Relaxed structures: HfZrCoAs

Films of HfZrCoAs were cut with (001) or (100) faces. Each has the bulk's composition, and bare surfaces. Indices refer to the conventional cell of the ordered crystal (P21/m). The in-plane lattice was held at the bulk's, and all atoms relaxed.

HfZrCoAs (P21/m), relaxed in PBEsol:
{"group": "P2_1/m", "cell": {"a": 5.275, "b": 3.649, "c": 7.465, "beta": 110.04}, "sites": [["As", "2e", 0.1327, 0.75, 0.7894], ["Co", "2e", 0.3659, 0.25, 0.7045], ["Hf", "2e", 0.2376, 0.75, 0.4415], ["Zr", "2e", 0.3029, 0.25, 0.0871]]}

The (001) surface of HfZrCoAs (P21/m), 14.0 Å film, relaxed in r2SCAN:
16
Lattice="5.303 0 0 0 3.669 0 0 0 25.8048" pbc="T T F"
Zr 1.447 0.917 6.661
As 4.096 0.917 7.166
Co 2.569 2.752 7.829
Hf 0.047 2.752 8.987
Hf 2.609 0.917 9.746
Co 0.105 0.917 10.792
As 3.943 2.752 11.409
Zr 1.328 2.752 12.276
Zr 4.117 0.917 13.529
As 1.502 0.917 14.396
Co 0.037 2.752 15.013
Hf 2.836 2.752 16.059
Hf 0.094 0.917 16.818
Co 2.876 0.917 17.976
As 1.349 2.752 18.639
Zr 3.998 2.752 19.143

The (001) surface of HfZrCoAs (P21/m), 14.0 Å film, relaxed in PBEsol:
16
Lattice="5.2753 0 0 0 3.6495 0 0 0 25.8048" pbc="T T F"
Zr 1.463 0.912 6.801
As 4.115 0.912 7.258
Co 2.642 2.737 7.891
Hf 0.099 2.737 9.035
Hf 2.614 0.912 9.797
Co 0.097 0.912 10.855
As 3.937 2.737 11.424
Zr 1.339 2.737 12.288
Zr 4.078 0.912 13.517
As 1.479 0.912 14.381
Co 0.044 2.737 14.95
Hf 2.803 2.737 16.007
Hf 0.042 0.912 16.769
Co 2.774 0.912 17.913
As 1.301 2.737 18.547
Zr 3.954 2.737 19.004

The (100) surface of HfZrCoAs (P21/m), 9.9 Å film, relaxed in r2SCAN:
16
Lattice="3.669 0 0 0 7.5463 0 0 0 21.5842" pbc="T T F"
As 2.752 5.649 6.438
Hf 2.752 2.951 7.166
Zr 0.917 7.517 7.329
Co 0.917 4.582 7.641
Co 2.752 1.062 8.871
Zr 2.752 5.592 9.282
Hf 0.917 2.8 9.653
As 0.917 7.542 10.103
As 2.752 3.89 11.481
Hf 2.752 1.085 11.932
Zr 0.917 5.839 12.302
Co 0.917 2.823 12.713
Co 2.752 6.85 13.944
Zr 2.752 3.915 14.255
Hf 0.917 0.934 14.419
As 0.917 5.782 15.146

The (100) surface of HfZrCoAs (P21/m), 9.9 Å film, relaxed in PBEsol:
16
Lattice="3.6495 0 0 0 7.4648 0 0 0 21.5842" pbc="T T F"
As 2.737 5.62 6.475
Hf 2.737 2.92 7.175
Zr 0.912 0.003 7.358
Co 0.912 4.547 7.644
Co 2.737 1.059 8.908
Zr 2.737 5.542 9.304
Hf 0.912 2.793 9.664
As 0.912 7.462 10.108
As 2.737 3.846 11.477
Hf 2.737 1.051 11.92
Zr 0.912 5.766 12.281
Co 0.912 2.784 12.676
Co 2.737 6.762 13.94
Zr 2.737 3.841 14.226
Hf 0.912 0.923 14.409
As 0.912 5.688 15.109
